Relaxed structures: P4/nmm ZrSiSe(001) on P63/mmc YCuO2(10-10)

3 cells of ZrSiSe(001) on 1 of YCuO2(10-10), with [100] along [1-210]; the film is strained by +4.8% and −2.5% in the plane and −1.5% along its normal. The learned potential PET-MAD placed the film on the substrate, for up to three pairs of terminations. DFT then relaxed up to 6 Å on each side of the interface, with the rest of the substrate held and the rest of the film rigid, and the same atoms of each slab alone.

The interface (12 Cu, 24 O, 12 Se, 12 Si, 12 Y and 12 Zr atoms), relaxed in r2SCAN+rVV10:
84
Lattice="3.5188 0 0 0 11.3472 0 0 0 48" pbc="T T F"
O 0.004 1.032 7.256
Cu 0.005 2.835 7.29
O 3.514 4.636 7.26
Y 1.762 0.182 8.183
Y 1.755 5.492 8.184
O 3.517 6.703 9.155
Cu 0.002 8.51 9.248
O 0.005 10.316 9.156
O 1.761 1.027 10.218
Cu 1.76 2.837 10.208
O 1.759 4.646 10.219
Y 3.518 5.713 11.203
Y 0.001 11.309 11.203
O 1.759 6.698 12.223
Cu 1.759 8.51 12.223
O 1.759 10.323 12.223
O 0 1.024 13.239
Cu 0 2.837 13.239
O 0 4.649 13.239
Y 1.759 0 14.254
Y 1.759 5.674 14.254
O 0 6.698 15.27
Cu 0 8.51 15.27
O 0 10.323 15.27
O 1.759 1.024 16.286
Cu 1.759 2.837 16.286
O 1.759 4.649 16.286
Y 0 0 17.302
Y 0 5.674 17.302
O 1.759 6.698 18.318
Cu 1.759 8.51 18.318
O 1.759 10.323 18.318
O 0 1.032 19.328
Cu 0 2.836 19.338
O 0 4.639 19.326
Y 1.759 0.031 20.346
Y 1.759 5.639 20.346
O 0 6.699 21.346
O 3.518 10.315 21.344
Cu 3.518 8.507 21.45
Cu 1.759 2.832 22.329
O 1.759 1.02 22.385
O 1.759 4.644 22.381
Y 3.518 5.769 23.376
Y 3.518 11.239 23.376
Cu 1.759 8.503 24.098
O 1.759 6.645 24.432
O 1.759 10.361 24.431
Se 3.518 1.088 25.989
Se 3.518 4.569 25.987
Se 3.518 8.503 26.106
Zr 1.759 6.577 26.894
Zr 1.759 10.428 26.894
Zr 1.759 2.829 27.092
Si 1.758 0.917 29.126
Si 1.758 4.74 29.126
Si 3.518 6.607 29.107
Si 1.758 8.502 29.092
Si 3.518 10.397 29.107
Si 3.518 2.829 29.197
Zr 3.518 0.937 31.272
Zr 3.518 4.72 31.272
Zr 3.518 8.502 31.272
Se 1.759 2.828 32.276
Se 1.759 6.611 32.276
Se 1.759 10.393 32.276
Se 3.516 0.937 34.381
Se 3.516 4.719 34.381
Se 3.516 8.502 34.381
Zr 1.757 2.828 35.385
Zr 1.757 6.611 35.385
Zr 1.757 10.393 35.385
Si 1.753 0.935 37.516
Si 3.514 2.83 37.546
Si 1.753 4.718 37.516
Si 3.514 6.612 37.546
Si 1.753 8.5 37.516
Si 3.514 10.395 37.546
Zr 3.513 0.936 39.671
Zr 3.513 4.719 39.671
Zr 3.513 8.501 39.671
Se 1.754 2.829 40.773
Se 1.754 6.611 40.773
Se 1.754 10.394 40.773

The strained slab of P4/nmm ZrSiSe(001) alone (12 Se, 12 Si and 12 Zr atoms), relaxed in r2SCAN+rVV10:
36
Lattice="3.5188 0 0 0 11.3472 0 0 0 28" pbc="T T F"
Se 0.002 0.934 6.553
Se 0.002 4.716 6.553
Se 0.002 8.498 6.553
Zr 1.76 2.825 7.657
Zr 1.76 6.607 7.657
Zr 1.76 10.39 7.657
Si 1.759 0.934 9.785
Si 0.001 2.824 9.813
Si 1.76 4.716 9.785
Si 0 6.606 9.814
Si 1.759 8.499 9.784
Si 0 10.389 9.814
Zr 0.002 0.933 11.946
Zr 0.002 4.715 11.946
Zr 0.002 8.498 11.946
Se 1.761 2.824 12.951
Se 1.761 6.606 12.951
Se 1.761 10.389 12.951
Se 0 0.933 15.055
Se 0 4.715 15.055
Se 0 8.497 15.055
Zr 1.76 2.824 16.059
Zr 1.76 6.606 16.059
Zr 1.76 10.389 16.059
Si 1.756 0.931 18.191
Si 3.517 2.825 18.22
Si 1.756 4.713 18.191
Si 3.517 6.608 18.22
Si 1.756 8.496 18.191
Si 3.517 10.39 18.22
Zr 3.516 0.932 20.345
Zr 3.516 4.714 20.345
Zr 3.516 8.497 20.345
Se 1.757 2.825 21.447
Se 1.757 6.607 21.447
Se 1.757 10.389 21.447
